Relaxed structures: P-4m2 AlGaAs2(112) [zincblende (110)] on P63/mmc LaSeF(10-10)

3 cells of AlGaAs2(112) on 4 of LaSeF(10-10), with [11-1] along [0001]; the film is strained by +2.3% and −0.8% in the plane and −0.1% along its normal. The learned potential PET-MAD placed the film on the substrate, for up to three pairs of terminations. DFT then relaxed up to 6 Å on each side of the interface, with the rest of the substrate held and the rest of the film rigid, and the same atoms of each slab alone.

The interface (33 Al, 66 As, 40 F, 33 Ga, 40 La and 40 Se atoms), relaxed in r2SCAN+rVV10:
252
Lattice="0 8.193 0 -16.8215 0 0 0 0 56" pbc="T T F"
F -12.616 2.047 7.486
F -8.411 2.047 7.486
F -4.205 2.047 7.486
F 0 2.047 7.486
La -14.719 2.048 8.697
La -10.514 2.048 8.697
La -6.308 2.048 8.697
La -2.103 2.048 8.697
Se -12.616 4.127 9.853
Se -8.41 4.127 9.853
Se -4.205 4.127 9.853
Se 0 4.127 9.853
Se -12.616 8.161 9.854
Se -8.41 8.161 9.854
Se -4.205 8.161 9.854
Se 0 8.161 9.854
La -14.719 6.142 11.047
La -10.514 6.142 11.047
La -6.309 6.142 11.047
La -2.103 6.142 11.047
F -14.717 2.046 11.056
F -10.512 2.046 11.056
F -6.307 2.046 11.056
F -2.101 2.046 11.056
La -12.615 2.049 12.264
La -8.409 2.049 12.264
La -4.204 2.049 12.264
La 0.002 2.049 12.264
F -12.615 6.142 12.289
F -8.41 6.142 12.289
F -4.204 6.142 12.289
F 0.001 6.142 12.289
Se -14.722 4.101 13.488
Se -10.517 4.101 13.488
Se -6.311 4.101 13.488
Se -2.106 4.101 13.488
Se -14.722 8.185 13.487
Se -10.517 8.185 13.487
Se -6.312 8.185 13.487
Se -2.106 8.185 13.487
F -12.616 2.048 14.702
F -8.411 2.048 14.702
F -4.205 2.048 14.702
F 0 2.048 14.702
La -12.616 6.145 14.702
La -8.411 6.145 14.702
La -4.205 6.145 14.702
La 0 6.145 14.702
La -14.719 2.048 15.916
La -10.513 2.048 15.916
La -6.308 2.048 15.916
La -2.103 2.048 15.916
F -14.719 6.145 15.916
F -10.513 6.145 15.916
F -6.308 6.145 15.916
F -2.103 6.145 15.916
Se -12.616 0 17.13
Se -8.411 0 17.13
Se -4.205 0 17.13
Se 0 0 17.13
Se -12.616 4.096 17.13
Se -8.411 4.096 17.13
Se -4.205 4.096 17.13
Se 0 4.096 17.13
F -14.719 2.048 18.344
F -10.513 2.048 18.344
F -6.308 2.048 18.344
F -2.103 2.048 18.344
La -14.719 6.145 18.344
La -10.513 6.145 18.344
La -6.308 6.145 18.344
La -2.103 6.145 18.344
La -12.616 2.048 19.558
La -8.411 2.048 19.558
La -4.205 2.048 19.558
La 0 2.048 19.558
F -12.616 6.145 19.558
F -8.411 6.145 19.558
F -4.205 6.145 19.558
F 0 6.145 19.558
Se -6.329 0.034 20.741
Se -14.707 0.005 20.8
Se -10.528 0.01 20.799
Se -2.082 0.025 20.757
Se -14.707 4.065 20.796
Se -10.52 4.065 20.806
Se -6.34 4.085 20.762
Se -2.08 4.082 20.759
F -4.205 2.062 21.948
La -4.212 6.184 21.928
F -16.803 2.021 22.031
La -16.819 6.135 21.992
La -12.615 6.128 22.004
La -8.419 6.146 21.986
F -12.613 2.02 22.074
F -8.437 1.981 22.055
F -2.111 6.163 23.112
F -6.318 6.264 23.094
La -6.311 2.068 23.202
La -2.1 2.058 23.187
F -14.716 6.096 23.192
F -10.514 6.147 23.185
La -14.722 1.996 23.262
La -10.515 2.003 23.279
Se -4.279 4.12 24.218
Se -4.169 0.104 24.324
Se -8.333 4.117 24.394
Se -0.021 4.085 24.449
Se -12.595 4.085 24.506
Se -16.812 8.151 24.519
Se -12.647 8.127 24.557
Se -8.446 8.167 24.662
La -14.791 6.077 25.546
La -2.245 6.059 25.483
La -6.088 6.238 25.471
La -10.464 5.999 25.554
F -4.151 6.408 26.733
F -2.85 4.122 26.866
F -14.757 4.276 27.123
F -9.511 4.53 27.252
As -6.748 2.244 28.008
As -0.782 2.063 28.117
As -12.156 2.163 28.053
As -12.357 6.244 28.138
As -0.836 6.219 28.214
As -6.95 6.249 28.352
Al -13.64 4.09 28.459
Al -2.171 4.062 28.451
Al -8.283 4.173 28.461
Ga -13.371 0.214 28.737
Ga -7.918 0.262 28.721
Ga -2.05 0.128 28.75
Ga -5.419 2.197 30.127
As -3.989 0.108 30.227
As -3.919 4.18 30.202
Al -5.341 6.211 30.205
Ga -16.561 2.115 30.311
Ga -11.082 2.163 30.28
Al -16.47 6.199 30.332
Al -11.011 6.214 30.255
As -15.139 0.086 30.377
As -9.684 0.121 30.354
As -15.14 4.138 30.374
As -9.67 4.162 30.424
Al -8.153 0.085 32.311
Al -2.584 0.089 32.287
As -12.399 2.128 32.342
As -6.743 2.13 32.253
As -1.177 2.126 32.308
Ga -8.14 4.18 32.333
Ga -2.575 4.178 32.28
As -12.377 6.23 32.304
As -6.737 6.232 32.268
As -1.167 6.237 32.281
Al -13.738 0.079 32.369
Ga -13.748 4.177 32.357
As -15.192 0.088 34.306
As -9.585 0.088 34.306
As -3.978 0.088 34.306
Al -16.574 2.136 34.309
Al -10.967 2.136 34.309
Al -5.36 2.136 34.309
As -15.19 4.182 34.311
As -9.583 4.182 34.311
As -3.976 4.182 34.311
Ga -16.575 6.231 34.308
Ga -10.968 6.231 34.308
Ga -5.361 6.231 34.308
Ga -13.772 0.079 36.308
Ga -8.165 0.079 36.308
Ga -2.558 0.079 36.308
As -12.388 2.129 36.306
As -6.781 2.129 36.306
As -1.174 2.129 36.306
Al -13.771 4.177 36.31
Al -8.164 4.177 36.31
Al -2.556 4.177 36.31
As -12.387 6.223 36.312
As -6.78 6.223 36.312
As -1.172 6.223 36.312
As -15.19 0.07 38.313
As -9.583 0.07 38.313
As -3.976 0.07 38.313
Ga -16.575 2.12 38.309
Ga -10.968 2.12 38.309
Ga -5.361 2.12 38.309
As -15.192 4.169 38.307
As -9.585 4.169 38.307
As -3.978 4.169 38.307
Al -16.574 6.218 38.31
Al -10.967 6.218 38.31
Al -5.36 6.218 38.31
Al -13.771 0.065 40.311
Al -8.164 0.065 40.311
Al -2.556 0.065 40.311
As -12.387 2.111 40.313
As -6.78 2.111 40.313
As -1.172 2.111 40.313
Ga -13.772 4.161 40.31
Ga -8.165 4.161 40.31
Ga -2.558 4.161 40.31
As -12.388 6.21 40.308
As -6.781 6.21 40.308
As -1.174 6.21 40.308
As -15.192 0.058 42.308
As -9.585 0.058 42.308
As -3.978 0.058 42.308
Al -16.574 2.106 42.312
Al -10.967 2.106 42.312
Al -5.36 2.106 42.312
As -15.19 4.152 42.314
As -9.583 4.152 42.314
As -3.976 4.152 42.314
Ga -16.575 6.201 42.31
Ga -10.968 6.201 42.31
Ga -5.361 6.201 42.31
Ga -13.754 0.061 44.295
Ga -8.146 0.061 44.295
Ga -2.539 0.061 44.295
As -12.369 2.119 44.315
As -6.762 2.119 44.315
As -1.155 2.119 44.315
Al -13.759 4.168 44.292
Al -8.152 4.168 44.292
Al -2.544 4.168 44.292
As -12.355 6.206 44.334
As -6.748 6.206 44.334
As -1.141 6.206 44.334
As -15.202 0.07 46.3
As -9.595 0.07 46.3
As -3.988 0.07 46.3
As -15.203 4.173 46.286
As -9.596 4.173 46.286
As -3.989 4.173 46.286
Ga -16.588 2.116 46.378
Ga -10.981 2.116 46.378
Ga -5.373 2.116 46.378
Al -16.588 6.223 46.404
Al -10.981 6.223 46.404
Al -5.374 6.223 46.404
Al -13.364 0.083 47.873
Al -7.756 0.083 47.873
Al -2.149 0.083 47.873
Ga -13.363 4.16 47.861
Ga -7.755 4.16 47.861
Ga -2.148 4.16 47.861
As -12.194 2.126 48.529
As -6.587 2.126 48.529
As -0.979 2.126 48.529
As -12.225 6.216 48.522
As -6.618 6.216 48.522
As -1.011 6.216 48.522

The strained slab of P-4m2 AlGaAs2(112) [zincblende (110)] alone (33 Al, 66 As and 33 Ga atoms), relaxed in r2SCAN+rVV10:
132
Lattice="0 8.193 0 -16.8215 0 0 0 0 33.6" pbc="T T F"
As -12.205 2.122 6.573
As -6.598 2.122 6.573
As -0.99 2.121 6.573
As -12.23 6.222 6.577
As -6.623 6.223 6.578
As -1.015 6.222 6.578
Ga -13.368 0.084 7.243
Ga -7.761 0.085 7.242
Ga -2.154 0.084 7.242
Al -13.365 4.166 7.247
Al -7.757 4.166 7.248
Al -2.15 4.165 7.248
Ga -16.6 2.126 8.726
Ga -10.993 2.126 8.726
Ga -5.386 2.126 8.726
Al -16.601 6.218 8.705
Al -10.994 6.218 8.705
Al -5.386 6.218 8.705
As -15.21 0.075 8.816
As -9.603 0.075 8.816
As -3.996 0.075 8.816
As -15.208 4.172 8.811
As -9.602 4.172 8.81
As -3.994 4.172 8.81
Al -13.768 0.074 10.817
Al -8.161 0.074 10.817
Al -2.554 0.074 10.817
As -12.376 2.122 10.785
As -6.769 2.122 10.785
As -1.161 2.122 10.785
Ga -13.762 4.177 10.819
Ga -8.155 4.177 10.819
Ga -2.548 4.177 10.819
As -12.365 6.225 10.775
As -6.758 6.225 10.774
As -1.151 6.225 10.775
As -15.198 0.081 12.797
As -9.59 0.081 12.797
As -3.983 0.081 12.797
Al -16.58 2.129 12.8
Al -10.973 2.129 12.8
Al -5.366 2.129 12.8
As -15.196 4.175 12.802
As -9.589 4.175 12.802
As -3.982 4.175 12.802
Ga -16.581 6.225 12.799
Ga -10.974 6.225 12.799
Ga -5.367 6.225 12.799
Ga -13.777 0.072 14.799
Ga -8.17 0.072 14.799
Ga -2.563 0.072 14.799
As -12.394 2.122 14.797
As -6.787 2.122 14.797
As -1.18 2.122 14.797
Al -13.776 4.17 14.801
Al -8.169 4.17 14.801
Al -2.562 4.17 14.801
As -12.392 6.216 14.803
As -6.785 6.216 14.803
As -1.178 6.216 14.803
As -15.196 0.064 16.803
As -9.589 0.064 16.803
As -3.982 0.064 16.803
Ga -16.581 2.113 16.8
Ga -10.974 2.113 16.8
Ga -5.367 2.113 16.8
As -15.198 4.162 16.798
As -9.59 4.162 16.798
As -3.983 4.162 16.798
Al -16.58 6.211 16.801
Al -10.973 6.211 16.801
Al -5.366 6.211 16.801
Al -13.776 0.059 18.802
Al -8.169 0.059 18.802
Al -2.562 0.059 18.802
As -12.392 2.104 18.804
As -6.785 2.104 18.804
As -1.178 2.104 18.804
Ga -13.777 4.154 18.8
Ga -8.17 4.154 18.8
Ga -2.563 4.154 18.8
As -12.394 6.203 18.798
As -6.787 6.203 18.798
As -1.18 6.203 18.798
As -15.198 0.051 20.799
As -9.59 0.051 20.799
As -3.983 0.051 20.799
Al -16.58 2.099 20.802
Al -10.973 2.099 20.802
Al -5.366 2.099 20.802
As -15.196 4.145 20.805
As -9.589 4.145 20.805
As -3.982 4.145 20.805
Ga -16.581 6.195 20.801
Ga -10.974 6.195 20.801
Ga -5.367 6.195 20.801
Ga -13.759 0.054 22.786
Ga -8.152 0.054 22.786
Ga -2.545 0.054 22.786
As -12.374 2.112 22.806
As -6.767 2.112 22.806
As -1.16 2.112 22.806
Al -13.764 4.161 22.783
Al -8.157 4.161 22.783
Al -2.55 4.161 22.783
As -12.361 6.2 22.825
As -6.753 6.2 22.825
As -1.146 6.2 22.825
As -15.208 0.063 24.791
As -9.601 0.063 24.791
As -3.994 0.063 24.791
As -15.209 4.166 24.777
As -9.602 4.166 24.777
As -3.995 4.166 24.777
Ga -16.593 2.109 24.868
Ga -10.986 2.109 24.868
Ga -5.379 2.109 24.868
Al -16.594 6.216 24.895
Al -10.986 6.216 24.895
Al -5.379 6.216 24.895
Al -13.369 0.076 26.364
Al -7.762 0.076 26.364
Al -2.155 0.076 26.364
Ga -13.368 4.153 26.352
Ga -7.761 4.153 26.352
Ga -2.154 4.153 26.352
As -12.199 2.119 27.019
As -6.592 2.119 27.019
As -0.985 2.119 27.019
As -12.231 6.21 27.012
As -6.624 6.21 27.012
As -1.017 6.21 27.012
